Relaxed structures: I41/amd ScPO4(100) on Fd-3m Si(111)

2 cells of ScPO4(100) on 6 of Si(111), with [010] along [1-21]; the film is strained by +1.4% and −0.6% in the plane and +0.4% along its normal. The learned potential PET-MAD placed the film on the substrate, for up to three pairs of terminations. DFT then relaxed up to 6 Å on each side of the interface, with the rest of the substrate held and the rest of the film rigid, and the same atoms of each slab alone.

The strained slab of I41/amd ScPO4(100) alone (96 O, 24 P and 24 Sc atoms), relaxed in r2SCAN+rVV10:
144
Lattice="0 6.6516 0 -11.5209 0 0 0 0 32" pbc="T T F"
O -10.905 2.257 6.603
O -5.144 2.257 6.602
O -10.238 5.583 6.603
O -4.478 5.583 6.603
O -6.546 0.106 7.676
O -0.786 0.106 7.676
O -8.836 1.083 7.676
O -3.076 1.083 7.676
P -9.853 2.257 7.692
P -4.093 2.257 7.692
O -8.836 3.432 7.677
O -3.076 3.432 7.677
O -6.546 4.409 7.677
O -0.786 4.409 7.677
P -11.29 5.583 7.692
P -5.529 5.583 7.692
Sc -6.888 2.257 7.836
Sc -1.128 2.257 7.836
Sc -8.494 5.583 7.836
Sc -2.734 5.583 7.836
O -10.757 2.257 8.972
O -4.997 2.257 8.972
O -10.385 5.584 8.972
O -4.625 5.584 8.972
O -7.425 2.257 9.875
O -1.664 2.257 9.875
O -7.958 5.584 9.876
O -2.197 5.584 9.876
O -6.006 0.127 11.066
O -0.246 0.127 11.066
O -9.376 1.062 11.066
O -3.615 1.062 11.066
Sc -11.276 2.258 11.058
P -8.411 2.258 11.062
Sc -5.516 2.258 11.058
P -2.65 2.258 11.062
O -9.377 3.453 11.063
O -3.617 3.453 11.063
O -6.005 4.388 11.063
O -0.245 4.388 11.063
Sc -9.867 5.583 11.058
P -6.972 5.583 11.062
Sc -4.106 5.583 11.058
P -1.211 5.583 11.062
O -7.433 2.262 12.243
O -1.673 2.262 12.243
O -7.949 5.579 12.244
O -2.188 5.579 12.244
O -10.83 2.259 13.172
O -5.07 2.259 13.172
O -10.312 5.582 13.171
O -4.552 5.582 13.171
O -6.509 0.119 14.352
O -0.748 0.119 14.352
O -8.873 1.069 14.35
O -3.112 1.069 14.35
P -9.847 2.257 14.354
Sc -6.97 2.258 14.353
P -4.087 2.257 14.354
Sc -1.21 2.258 14.353
O -8.875 3.447 14.355
O -3.115 3.447 14.355
O -6.508 4.395 14.357
O -0.748 4.395 14.357
P -11.295 5.583 14.353
Sc -8.412 5.583 14.354
P -5.535 5.583 14.353
Sc -2.651 5.583 14.354
O -10.829 2.253 15.537
O -5.068 2.253 15.537
O -10.313 5.588 15.536
O -4.553 5.588 15.536
O -7.432 2.257 16.464
O -1.672 2.257 16.464
O -7.95 5.585 16.465
O -2.19 5.585 16.465
O -5.995 0.121 17.648
O -0.235 0.121 17.648
O -9.389 1.069 17.65
O -3.628 1.069 17.65
Sc -11.292 2.257 17.647
P -8.415 2.257 17.645
Sc -5.531 2.257 17.647
P -2.655 2.257 17.645
O -9.389 3.445 17.645
O -3.628 3.445 17.645
O -5.992 4.395 17.643
O -0.232 4.395 17.643
Sc -9.851 5.584 17.645
P -6.967 5.583 17.647
Sc -4.09 5.584 17.645
P -1.206 5.583 17.647
O -7.433 2.262 18.828
O -1.673 2.262 18.828
O -7.949 5.579 18.829
O -2.188 5.579 18.829
O -10.83 2.259 19.757
O -5.07 2.259 19.757
O -10.312 5.582 19.756
O -4.552 5.582 19.756
O -6.494 0.125 20.93
O -0.734 0.125 20.93
O -8.888 1.064 20.931
O -3.127 1.064 20.931
P -9.853 2.257 20.937
Sc -6.989 2.26 20.946
P -4.092 2.257 20.937
Sc -1.228 2.26 20.946
O -8.889 3.452 20.935
O -3.128 3.452 20.935
O -6.495 4.389 20.934
O -0.734 4.389 20.934
P -11.29 5.583 20.935
Sc -8.391 5.585 20.947
P -5.53 5.583 20.935
Sc -2.631 5.585 20.947
O -10.835 2.255 22.124
O -5.074 2.255 22.124
O -10.309 5.585 22.123
O -4.549 5.585 22.123
O -7.505 2.255 23.027
O -1.745 2.255 23.027
O -7.877 5.585 23.027
O -2.116 5.585 23.027
Sc -11.379 2.257 24.155
Sc -5.618 2.257 24.155
Sc -9.764 5.584 24.153
Sc -4.003 5.584 24.153
O -5.957 0.106 24.327
O -0.197 0.106 24.327
O -9.427 1.083 24.328
O -3.666 1.083 24.328
P -8.41 2.257 24.309
P -2.65 2.257 24.309
O -9.424 3.432 24.323
O -3.664 3.432 24.323
O -5.957 4.408 24.325
O -0.196 4.408 24.325
P -6.973 5.583 24.31
P -1.212 5.583 24.31
O -7.356 2.258 25.394
O -1.596 2.258 25.394
O -8.027 5.582 25.396
O -2.266 5.582 25.396
